Relaxed surfaces of HfZr4N (C2/c)

Miller indices refer to the conventional cell with roughly a = 14.3 Å, b = 5.7 Å, c = 6.1 Å, beta = 104.4°. A slab's termination, or an adsorbate's site, needn't be the most stable one. Unless it was free, the lattice is the bulk crystal's, which may come from another functional.

A (100) slab (8 Hf, 8 N and 32 Zr atoms), relaxed in r2SCAN:
48
Lattice="6.1219 0 0 0 11.309 0 0 0 28.8213" pbc="T T F"
Hf 1.564 5.235 7.751
Hf 4.625 6.074 7.751
Zr 5.507 3.461 8.917
Zr 2.446 7.848 8.917
Zr 2.399 2.411 8.975
Zr 5.46 8.898 8.975
Zr 0.249 0.431 10.335
Zr 3.31 10.878 10.335
Zr 3.323 5.203 10.373
Zr 0.262 6.106 10.373
N 2.195 1.406 10.898
N 5.256 9.903 10.898
N 5.278 4.222 11.002
N 2.217 7.087 11.002
Zr 4.139 2.39 11.585
Zr 1.084 3.247 11.612
Zr 4.145 8.062 11.612
Zr 1.078 8.919 11.585
Zr 1.972 0.501 12.986
Zr 5.038 5.124 13.032
Zr 1.977 6.185 13.032
Zr 5.033 10.808 12.986
Hf 5.904 2.321 14.411
Hf 2.843 3.29 14.411
Hf 5.904 8.019 14.411
Hf 2.843 8.988 14.411
Zr 3.714 0.501 15.835
Zr 0.648 5.124 15.79
Zr 3.709 6.185 15.79
Zr 0.653 10.808 15.835
Zr 1.547 2.39 17.237
Zr 4.602 3.247 17.21
Zr 1.541 8.062 17.21
Zr 4.608 8.919 17.237
N 0.409 4.222 17.819
N 3.469 7.087 17.819
N 3.491 1.406 17.923
N 0.43 9.903 17.923
Zr 2.363 5.203 18.449
Zr 5.424 6.106 18.449
Zr 5.437 0.431 18.486
Zr 2.376 10.878 18.486
Zr 3.287 2.411 19.846
Zr 0.226 8.898 19.846
Zr 0.179 3.461 19.904
Zr 3.24 7.848 19.904
Hf 4.122 5.235 21.07
Hf 1.061 6.074 21.07

A (100) slab (4 Hf, 4 N and 16 Zr atoms), relaxed in r2SCAN with the first 8 atoms held:
24
Lattice="5.6545 0 0 0 6.1219 0 0 0 27.413" pbc="T T F"
Zr 2.404 1.059 11.6
Zr 3.25 4.12 11.6
Zr 5.152 1.963 13.002
Zr 0.502 5.024 13.002
Hf 2.356 2.843 14.411
Hf 3.298 5.904 14.411
Zr 0.502 0.662 15.819
Zr 5.152 3.723 15.819
Hf 0.543 1.636 7.772
Hf 5.111 4.697 7.772
Zr 3.492 2.367 8.858
Zr 2.162 5.428 8.858
Zr 5.239 0.223 10.357
Zr 0.416 3.284 10.357
N 4.215 2.171 10.969
N 1.44 5.232 10.969
Zr 3.266 1.582 17.195
Zr 2.389 4.643 17.195
N 1.411 0.435 17.888
N 4.244 3.495 17.888
Zr 0.45 2.348 18.489
Zr 5.204 5.409 18.489
Zr 2.451 0.268 19.764
Zr 3.203 3.329 19.764

A (111) slab (6 Hf, 6 N and 24 Zr atoms), relaxed in r2SCAN:
36
Lattice="7.6686 0 0 -0.6889 8.3052 0 0 0 25.7854" pbc="T T F"
Zr 0.598 4.648 7.758
Zr 4.911 4.298 7.887
Zr 6.195 7.046 8.404
Hf 3.013 6.484 8.742
Zr 4.841 1.217 8.992
N 7.002 0.81 9.061
N 6.643 4.995 9.108
Zr 1.52 0.68 9.249
Hf 2.598 3.606 9.804
Zr 7.115 2.909 9.863
Zr 0.528 5.944 10.515
Zr 5.143 5.318 10.789
Zr 6.778 0.078 11.283
Zr 2.969 7.859 11.531
Zr 4.751 2.462 12.089
Hf 1.559 1.889 12.227
Zr 2.661 4.855 12.75
N 5.24 0.411 12.893
N 4.895 4.564 12.893
Zr 7.129 4.273 13.035
Hf 0.563 7.239 13.558
Zr 5.04 6.666 13.696
Zr 6.821 1.269 14.255
Zr 3.702 0.745 14.502
Zr 4.647 3.81 14.996
Zr 1.594 3.184 15.27
Zr 2.676 6.219 15.922
Hf 7.193 5.521 15.982
Zr 1.291 0.143 16.536
N 3.478 0.012 16.724
N 3.148 4.132 16.678
Zr 4.95 7.911 16.794
Hf 6.778 2.643 17.044
Zr 3.596 2.081 17.382
Zr 4.879 4.83 17.898
Zr 1.525 4.48 18.027

A (301) slab (14 Hf, 14 N and 56 Zr atoms), relaxed in r2SCAN:
84
Lattice="5.6545 0 0 0 25.8651 0 0 0 24.9297" pbc="T T F"
Zr 2.926 6.532 7.512
Zr 5.556 19.464 7.512
Zr 5.364 9.094 7.643
Zr 3.118 22.027 7.643
Zr 5.295 3.767 7.717
N 1.304 7.705 7.725
Zr 3.16 11.652 7.689
Zr 3.187 16.7 7.717
N 1.523 20.638 7.725
Zr 5.322 24.584 7.689
Hf 3.221 1.405 7.825
Hf 5.26 14.338 7.825
Zr 0.233 6.418 9.109
N 4.246 10.376 9.069
Zr 2.594 19.351 9.109
N 4.236 23.309 9.069
Hf 2.28 3.969 9.239
Zr 2.413 9.06 9.155
Hf 0.547 16.901 9.239
Zr 0.414 21.993 9.155
Zr 0.549 1.285 9.251
Zr 0.446 11.68 9.283
Zr 2.279 14.217 9.251
Zr 2.382 24.612 9.283
Zr 5.144 3.845 10.833
Hf 3.237 6.48 10.83
Zr 5.136 9.105 10.788
Zr 3.227 11.633 10.78
Zr 3.338 16.777 10.833
Hf 5.244 19.413 10.83
Zr 3.346 22.038 10.788
Zr 5.255 24.566 10.78
Zr 3.226 1.3 10.915
N 1.407 12.914 10.903
Zr 5.256 14.232 10.915
N 1.42 25.847 10.903
Zr 0.424 1.295 12.42
Zr 0.479 6.476 12.422
Zr 2.403 14.228 12.42
Zr 2.348 19.409 12.422
N 4.241 2.593 12.465
Zr 2.403 3.891 12.509
Hf 2.353 9.059 12.465
Zr 0.479 11.643 12.507
N 4.241 15.526 12.465
Zr 0.424 16.824 12.509
Hf 0.474 21.992 12.465
Zr 2.348 24.575 12.507
Zr 5.256 3.887 14.015
N 1.407 5.205 14.027
Zr 3.226 16.819 14.015
N 1.42 18.137 14.027
Zr 3.338 1.341 14.096
Zr 3.227 6.486 14.15
Zr 5.136 9.014 14.141
Hf 3.237 11.639 14.099
Zr 5.144 14.274 14.096
Zr 5.255 19.418 14.15
Zr 3.346 21.946 14.141
Hf 5.244 24.571 14.099
Zr 0.446 6.439 15.646
Zr 2.382 19.372 15.646
Hf 0.547 1.218 15.691
Zr 2.279 3.901 15.679
Hf 2.28 14.15 15.691
Zr 0.549 16.834 15.679
Zr 2.413 9.059 15.775
Zr 0.233 11.7 15.821
Zr 0.414 21.991 15.775
Zr 2.594 24.633 15.821
N 4.246 7.742 15.86
N 4.236 20.675 15.86
Hf 5.26 3.781 17.104
Hf 3.221 16.713 17.104
Zr 3.187 1.419 17.213
Zr 3.16 6.467 17.241
N 1.304 10.414 17.204
Zr 5.295 14.352 17.213
Zr 5.322 19.4 17.241
N 1.523 23.346 17.204
Zr 5.364 9.024 17.287
Zr 3.118 21.957 17.287
Zr 2.926 11.587 17.417
Zr 5.556 24.52 17.417

A (310) slab (6 Hf, 6 N and 24 Zr atoms), relaxed in r2SCAN with the first 12 atoms held:
36
Lattice="6.1219 0 0 -1.7484 10.9406 0 0 0 25.1808" pbc="T T F"
Zr 2.372 2.243 11.072
N 0.438 1.068 11.198
Zr 2.878 10.834 11.324
Zr -0.183 10.178 11.858
Zr 1.975 7.817 11.972
Zr -1.086 7.038 12.607
Hf 1.095 4.712 12.686
N 1.751 9.817 12.984
Hf 4.156 3.981 13.281
Zr 0.215 1.655 13.36
Zr 3.275 0.876 13.995
Zr 3.684 9.456 14.109
N 0.438 5.24 7.616
Zr 2.075 6.457 7.584
Zr 4.634 4.359 7.811
Zr 1.601 3.558 8.34
Zr 3.714 1.229 8.49
Zr 0.697 0.443 9.063
Hf 1.139 9.073 9.273
N 3.519 3.27 9.4
Hf 4.157 8.365 9.746
Zr 0.183 6.065 9.799
Zr 3.233 5.296 10.376
Zr 5.43 2.888 10.524
Zr 0.652 8.809 14.677
Zr 2.929 6.453 14.826
N 4.836 7.627 14.76
Zr -0.121 5.815 15.458
Zr 1.935 3.424 15.583
Zr 4.879 2.681 15.977
Hf 0.975 0.348 16.136
N 1.837 5.379 16.559
Hf 2.405 10.559 16.714
Zr 4.519 8.212 16.88
Zr 1.59 7.373 17.406
Zr 3.733 5.245 17.513

A (110) slab (8 Hf, 8 N and 32 Zr atoms), relaxed in r2SCAN:
48
Lattice="7.6686 0 0 2.7916 11.9213 0 0 0 25.6036" pbc="T T F"
N 0.752 0.492 7.627
Zr 2.76 0.797 7.579
Zr 6.345 1.021 7.788
Zr 7.857 10.162 8.625
Zr 6.305 4.164 8.71
Zr 2.118 4.48 8.78
Zr 3.289 10.617 8.773
Zr 0.834 1.836 9.583
Zr 2.253 7.766 9.661
Hf 5.4 8.275 9.761
Hf 3.991 2.405 9.858
N 8.032 4.006 10.039
N 9.407 9.884 10.158
Hf 5.802 11.418 10.558
Hf 4.395 5.399 10.705
Zr 7.534 6.086 10.837
Zr 6.165 0.066 10.872
Zr 7.873 9.121 11.63
Zr 6.553 3.162 11.661
Zr 1.916 3.832 11.777
Zr 3.341 9.75 11.767
Zr 2.224 6.917 12.74
Zr 0.874 0.94 12.756
N 6.312 1.216 12.802
N 7.666 7.185 12.801
Zr 5.435 7.462 12.847
Zr 4.085 1.485 12.863
Zr 4.393 4.57 13.827
Zr 5.76 10.572 13.837
Zr 7.425 5.24 13.943
Zr 8.896 11.201 13.973
Zr 7.813 8.335 14.731
Zr 6.444 2.316 14.767
Hf 1.914 3.003 14.898
Hf 3.299 8.905 15.046
N 7.362 10.439 15.446
N 5.946 4.396 15.565
Hf 2.318 5.997 15.745
Hf 0.909 0.127 15.843
Zr 4.056 0.635 15.943
Zr 5.476 6.566 16.021
Zr 4.192 3.921 16.824
Zr 5.812 9.706 16.831
Zr 7.674 4.238 16.894
Zr 8.913 10.161 16.979
Zr 7.633 7.381 17.815
Zr 3.549 7.604 18.025
N 5.557 7.909 17.976

A (20-1) slab (8 Hf, 8 N and 32 Zr atoms), relaxed in r2SCAN:
48
Lattice="8.6532 0 0 -3.695 10.6884 0 0 0 25.346" pbc="T T F"
N 5.593 6.432 7.842
Zr 6.066 4.654 8.715
Zr 3.767 6.848 8.704
Zr -1.871 7.805 8.745
Zr 3.097 3.539 8.842
Zr 1.312 8.858 8.819
Zr 5.479 1.461 8.873
Zr 4.297 9.962 8.879
Hf 2.387 0.4 8.996
Zr 0.064 2.45 8.968
Hf 0.602 5.646 9.01
N 4.917 3.209 10.072
N 3.099 8.54 10.086
Zr 6.765 2.912 11.274
Zr 4.29 4.932 11.327
Hf -1.26 6.052 11.312
Zr 1.947 7.087 11.328
Zr 4.915 8.235 11.336
Zr 2.436 10.281 11.334
Hf 0.548 0.663 11.41
Zr 3.758 1.744 11.361
Zr 1.274 3.917 11.392
Zr -0.568 9.277 11.352
N 4.331 0.001 12.667
N 2.475 5.343 12.679
Hf 6.258 4.682 13.936
Zr 2.515 0.412 14.019
Zr 5.531 1.428 13.954
Zr 3.047 3.6 13.985
Zr 0.674 5.751 14.012
Zr 3.679 6.755 13.994
Zr -1.805 7.797 14.01
Zr 1.163 8.945 14.018
Hf 4.37 9.98 14.034
Zr 0.04 2.432 14.072
N 1.888 2.136 15.274
N 0.012 7.492 15.26
Hf 2.509 10.387 16.336
Zr 6.742 2.894 16.378
Hf 4.419 4.944 16.35
Zr 3.708 1.805 16.504
Zr 1.327 3.883 16.473
Zr -1.187 6.071 16.467
Zr 1.799 7.175 16.527
Zr 0.74 0.69 16.631
Zr 4.982 8.228 16.601
Zr -0.656 9.185 16.642
N -2.483 9.601 17.504

A (11-3) slab (12 Hf, 12 N and 48 Zr atoms), relaxed in r2SCAN:
72
Lattice="7.6686 0 0 -0.0187 16.3315 0 0 0 25.2936" pbc="T T F"
Zr 2.11 1.663 7.616
Zr 2.021 8.267 7.738
Zr 2.032 14.607 7.739
Hf 1.978 4.919 7.842
N 0.362 9.765 7.797
Zr 2.021 11.277 7.766
N 4.153 1.631 7.948
Zr 6.233 1.548 8.016
Zr 6.539 11.326 8.208
Zr 6.553 4.894 8.318
Zr 6.617 8.139 8.275
Hf 6.509 14.619 8.345
Zr 4.013 16.262 9.409
Zr 4.061 3.239 9.459
Zr 4.05 6.57 9.539
Zr 4.06 13.049 9.495
Hf 4.046 9.764 9.574
N 6.312 6.516 9.751
N 2.455 14.661 9.812
Hf 0.842 3.209 10.038
Zr 0.814 16.232 10.003
Zr 0.899 6.518 10.094
Zr 0.875 9.85 10.149
Zr 0.904 13.037 10.14
Zr 6.09 1.681 11.313
Zr 6.055 4.893 11.344
Zr 6.141 8.075 11.413
Zr 6.143 11.43 11.408
Hf 6.099 14.677 11.386
N 4.53 3.256 11.669
N 0.697 11.404 11.729
Zr 2.996 1.64 12.004
Zr 2.953 4.835 11.964
Zr 2.9 14.765 11.976
Hf 2.968 8.142 12.073
Zr 2.921 11.381 12.051
Zr 0.542 0.028 13.242
Hf 0.494 3.266 13.221
Zr 0.509 6.573 13.33
Zr 0.467 9.768 13.289
Zr 0.544 12.976 13.317
N 2.766 0.004 13.565
N 6.602 8.152 13.624
Zr 4.99 3.334 13.88
Zr 5.076 6.516 13.949
Hf 5.014 13.063 13.907
Zr 4.97 16.31 13.886
Zr 5.041 9.727 13.981
Zr 2.588 1.558 15.144
Zr 2.563 4.89 15.199
Zr 2.54 14.703 15.154
Hf 2.62 8.2 15.255
Zr 2.63 11.508 15.291
N 4.819 4.892 15.543
N 0.989 13.079 15.482
Hf 7.086 1.644 15.72
Zr 7.081 4.838 15.754
Zr 7.071 8.169 15.835
Zr 7.052 14.691 15.798
Zr 7.1 11.478 15.885
Hf 4.603 13.121 16.948
Zr 4.514 3.269 17.018
Zr 4.578 6.515 16.976
Zr 4.593 0.082 17.086
N 6.979 9.778 17.345
Zr 4.898 9.861 17.278
Zr 1.442 0.132 17.528
N 3.1 1.643 17.496
Hf 1.485 6.49 17.452
Zr 1.442 3.142 17.556
Zr 1.412 13.133 17.554
Zr 1.353 9.745 17.678

A (21-1) slab (12 Hf, 12 N and 48 Zr atoms), relaxed in r2SCAN:
72
Lattice="8.3338 0 0 -1.9083 15.0417 0 0 0 25.2341" pbc="T T F"
Zr 6.206 12.601 7.612
Zr 1.226 0.314 7.711
Zr 2.308 3.462 7.67
Zr 3.515 6.564 7.728
N 0.1 13.335 7.694
Hf 4.87 9.466 7.825
N 4.27 13.308 8.016
Zr 2.278 14.053 7.982
Zr 6.505 5.251 8.217
Zr -0.594 8.195 8.211
Zr 0.82 11.368 8.232
Hf 5.165 2.144 8.364
Hf -0.125 2.798 9.447
Zr 1.091 5.769 9.459
Zr 2.345 8.741 9.464
Zr 3.718 11.773 9.485
Zr 4.974 14.801 9.47
N 7.345 6.661 9.677
N 3.152 6.635 9.822
Zr 3.976 4.526 10.032
Hf 6.678 10.586 9.988
Zr -0.386 13.574 10.041
Zr 2.724 1.509 10.059
Zr 5.247 7.464 10.067
Zr 6.92 5.065 11.261
Zr 5.686 2.06 11.375
Zr -0.245 8.006 11.359
Hf 1.127 11.064 11.391
Zr 2.473 14.174 11.371
N 0.401 14.961 11.638
N 4.559 15.005 11.678
Zr 0.234 0.76 11.939
Hf 1.431 3.816 12.021
Zr 2.774 6.857 11.971
Zr 4 9.8 12.016
Zr 5.329 12.921 12.026
Hf 4.387 4.378 13.213
Zr 6.914 10.316 13.208
Zr -0.09 13.436 13.218
Zr 3.044 1.338 13.263
Zr 5.584 7.434 13.296
N -0.649 8.232 13.556
N 3.509 8.275 13.596
Hf 2.783 12.172 13.843
Zr 6.063 0.189 13.876
Zr 0.132 6.135 13.859
Zr 1.437 9.062 13.863
Zr 7.232 3.13 13.973
Zr 0.571 0.731 15.167
Zr 1.842 3.669 15.202
Zr 3.094 6.685 15.175
Zr 4.296 9.662 15.193
Hf 5.566 12.65 15.246
N 2.666 1.56 15.412
N 6.806 1.534 15.557
Zr 0.191 11.463 15.749
Zr 4.727 2.426 15.775
Hf 5.943 5.397 15.787
Zr -1.064 8.435 15.764
Zr 1.564 14.495 15.77
Hf 0.653 6.051 16.87
Zr 6.412 0 17.023
Zr 7.646 2.944 17.017
Zr 3.089 11.868 17.002
N -0.36 9.928 17.218
Zr 1.632 9.184 17.252
Hf -0.96 13.77 17.409
Zr 2.303 1.631 17.506
Zr 4.592 7.88 17.523
N 3.809 9.902 17.54
Zr 3.51 4.732 17.564
Zr 6.037 10.635 17.622

A (001) slab (8 Hf, 8 N and 32 Zr atoms), relaxed in r2SCAN:
48
Lattice="5.6545 0 0 0 14.2568 0 0 0 26.8698" pbc="T T F"
Hf 4.964 1.062 8.026
Zr 3.142 11.237 8.231
Zr 0.335 3.988 8.321
Zr 2.133 0.022 8.791
Zr 5.188 7.018 8.764
N 4.251 5.096 8.936
N 1.437 12.157 8.931
Zr 3.337 3.063 9.322
Zr 0.591 10.122 9.464
Zr 5.213 12.951 9.825
Zr 2.362 5.931 9.86
Hf 3.418 8.986 10.441
Hf 0.491 1.915 10.623
Zr 5.249 4.927 11.071
Zr 2.462 11.993 11.051
Zr 3.416 0.706 11.595
Zr 0.542 7.849 11.661
N 4.29 12.933 11.934
N 1.448 5.804 11.956
Zr 2.366 3.773 12.228
Zr 5.142 10.872 12.29
Zr 3.264 6.723 12.864
Zr 0.457 13.832 12.875
Hf 2.361 9.776 13.385
Hf 5.188 2.608 13.485
Zr 0.436 5.661 14.005
Zr 3.285 12.809 13.994
Zr 2.315 1.512 14.579
Zr 5.194 8.611 14.642
N 4.275 6.58 14.913
N 1.463 13.708 14.936
Zr 3.37 4.535 15.209
Zr 0.588 11.678 15.275
Zr 5.29 0.391 15.819
Zr 2.422 7.457 15.799
Hf 3.318 10.469 16.247
Hf 0.591 3.398 16.429
Zr 5.19 6.453 17.009
Zr 2.385 13.689 17.045
Zr 3.419 2.262 17.406
Zr 0.51 9.321 17.548
N 4.264 0.227 17.938
N 1.424 7.288 17.934
Zr 2.36 5.366 18.105
Zr 4.96 12.362 18.079
Zr 3.162 8.396 18.549
Zr 0.314 1.147 18.639
Hf 2.137 11.322 18.844

A (11-1) slab (6 Hf, 6 N and 24 Zr atoms), relaxed in r2SCAN with the first 12 atoms held:
36
Lattice="7.6686 0 0 3.4805 7.5722 0 0 0 26.7918" pbc="T T F"
Zr 6.424 2.209 11.62
Zr 4.018 0.012 11.858
Hf 4.345 7.334 12.426
Zr 9.563 5.312 12.723
Zr 6.489 4.942 13.302
Zr 4.032 2.907 13.547
N 6.263 2.743 13.799
N 8.004 6.529 13.799
Zr 8.495 2.578 14.051
Zr 6.038 0.543 14.296
Zr 2.964 0.173 14.875
Hf 3.994 5.724 15.172
Zr 7.977 6.359 7.706
Zr 5.475 4.452 7.927
Zr 7.474 2.127 8.587
Hf 2.289 4.094 8.587
Zr 4.433 1.724 9.182
Zr 5.465 7.16 9.431
N 5.976 3.268 9.685
N 7.655 7.088 9.665
Zr 9.922 6.949 9.93
Zr 7.489 4.861 10.245
Zr 4.361 4.459 10.746
Hf 1.897 2.385 11.042
Zr 8.519 5.465 15.718
Zr 6.073 3.312 15.95
Hf 2.896 3.056 16.45
Zr 8.097 0.973 16.932
Zr 5.131 0.547 17.523
Zr 6.24 6.138 17.707
N 6.557 2.275 17.948
N 8.472 5.943 18.043
Zr 2.953 5.756 18.057
Zr 8.112 3.773 18.347
Hf 2.628 1.445 18.918
Zr 4.999 3.358 18.903

A (71-1) slab (12 Hf, 12 N and 48 Zr atoms), relaxed in r2SCAN:
72
Lattice="8.3338 0 0 1.9549 15.0343 0 0 0 25.2771" pbc="T T F"
Zr 8.978 6.317 7.631
Zr 2.094 3.641 7.731
N 2.909 5.655 7.745
Zr 7.755 9.51 7.736
Zr 3.169 0.452 7.769
Hf 6.473 12.601 7.833
Zr 4.996 4.875 8.109
N 7.034 5.585 8.053
Zr 2.382 10.764 8.245
Zr 6.106 1.686 8.273
Zr 3.526 7.701 8.255
Hf 9.414 13.846 8.282
Zr 6.52 7.215 9.407
Hf 0.741 1.215 9.51
Zr 7.819 4.175 9.494
Zr 5.299 10.181 9.465
Zr 3.92 13.276 9.457
N 3.179 9.368 9.689
N 7.366 9.315 9.803
Hf 3.697 2.475 10.011
Zr 2.459 5.436 10.08
Zr 9.435 8.512 10.062
Zr 8.135 11.481 10.106
Zr 6.947 14.473 10.123
Zr 3.955 7.967 11.332
Zr 2.792 10.935 11.302
Zr 6.545 1.909 11.413
Hf 5.278 4.919 11.415
Zr 9.787 13.844 11.406
N 7.699 13.034 11.717
N 3.539 13.057 11.664
Zr 2.354 0.135 12.015
Zr 1.177 3.141 12.024
Hf 8.22 6.141 12.022
Zr 6.92 9.134 11.966
Zr 5.606 12.237 11.959
Zr 4.049 2.519 13.319
Zr 2.735 5.622 13.312
Hf 1.434 8.615 13.255
Zr 8.478 11.615 13.253
Zr 7.3 14.621 13.262
N 1.955 1.722 13.561
N 6.115 1.699 13.613
Zr 8.201 0.912 13.871
Zr 5.7 6.789 13.945
Hf 4.376 9.837 13.862
Zr 3.109 12.846 13.864
Zr 6.863 3.821 13.975
Zr 2.708 0.282 15.154
Zr 1.519 3.275 15.171
Zr 8.554 6.243 15.216
Zr 7.196 9.319 15.197
Hf 5.957 12.281 15.267
N 2.288 5.441 15.474
N 6.475 5.388 15.588
Zr 5.735 1.48 15.82
Zr 4.356 4.575 15.812
Zr 1.836 10.581 15.783
Hf 8.914 13.541 15.767
Zr 3.135 7.541 15.871
Hf 0.241 0.909 16.995
Zr 7.272 3.992 17.032
Zr 6.129 7.055 17.022
Zr 3.549 13.07 17.004
N 2.621 9.171 17.224
Zr 4.659 9.88 17.168
Hf 3.182 2.155 17.444
Zr 1.9 5.246 17.541
N 6.745 9.101 17.532
Zr 7.561 11.115 17.547
Zr 6.486 14.304 17.508
Zr 9.011 8.439 17.646

A (10-1) slab (8 Hf, 8 N and 32 Zr atoms), relaxed in r2SCAN:
48
Lattice="5.6545 0 0 0 14.0684 0 0 0 26.4776" pbc="T T F"
Zr 5.377 3.317 7.698
Zr 3.105 10.351 7.698
Zr 2.241 1.789 8.243
Zr 0.586 8.823 8.243
N 1.455 3.837 8.735
N 1.372 10.872 8.735
Hf 5.171 0.417 8.841
Hf 3.31 7.451 8.841
Zr 0.526 5.756 9.395
Zr 2.301 12.79 9.395
Zr 3.283 4.208 9.871
Zr 5.199 11.242 9.871
Zr 0.417 2.792 10.565
Zr 2.411 9.826 10.565
Zr 3.334 1.241 11.105
Zr 5.148 8.275 11.105
N 4.222 3.218 11.736
Hf 2.372 6.709 11.717
N 4.26 10.252 11.736
Hf 0.455 13.743 11.717
Zr 5.121 5.19 12.347
Zr 3.361 12.224 12.347
Zr 2.396 3.679 12.947
Zr 0.431 10.713 12.947
Zr 5.224 2.213 13.53
Zr 3.258 9.248 13.53
Zr 2.294 0.702 14.131
Zr 0.533 7.736 14.131
N 1.395 2.674 14.741
N 1.433 9.708 14.741
Hf 3.282 6.217 14.761
Hf 5.2 13.251 14.761
Zr 0.506 4.651 15.373
Zr 2.321 11.685 15.373
Zr 3.244 3.1 15.913
Zr 5.238 10.134 15.913
Zr 0.456 1.684 16.607
Zr 2.372 8.718 16.607
Zr 3.354 0.136 17.083
Zr 5.128 7.17 17.083
Hf 2.344 5.475 17.637
Hf 0.483 12.509 17.637
N 4.282 2.055 17.743
N 4.199 9.089 17.743
Zr 5.068 4.103 18.235
Zr 3.414 11.138 18.235
Zr 2.55 2.575 18.779
Zr 0.278 9.61 18.779
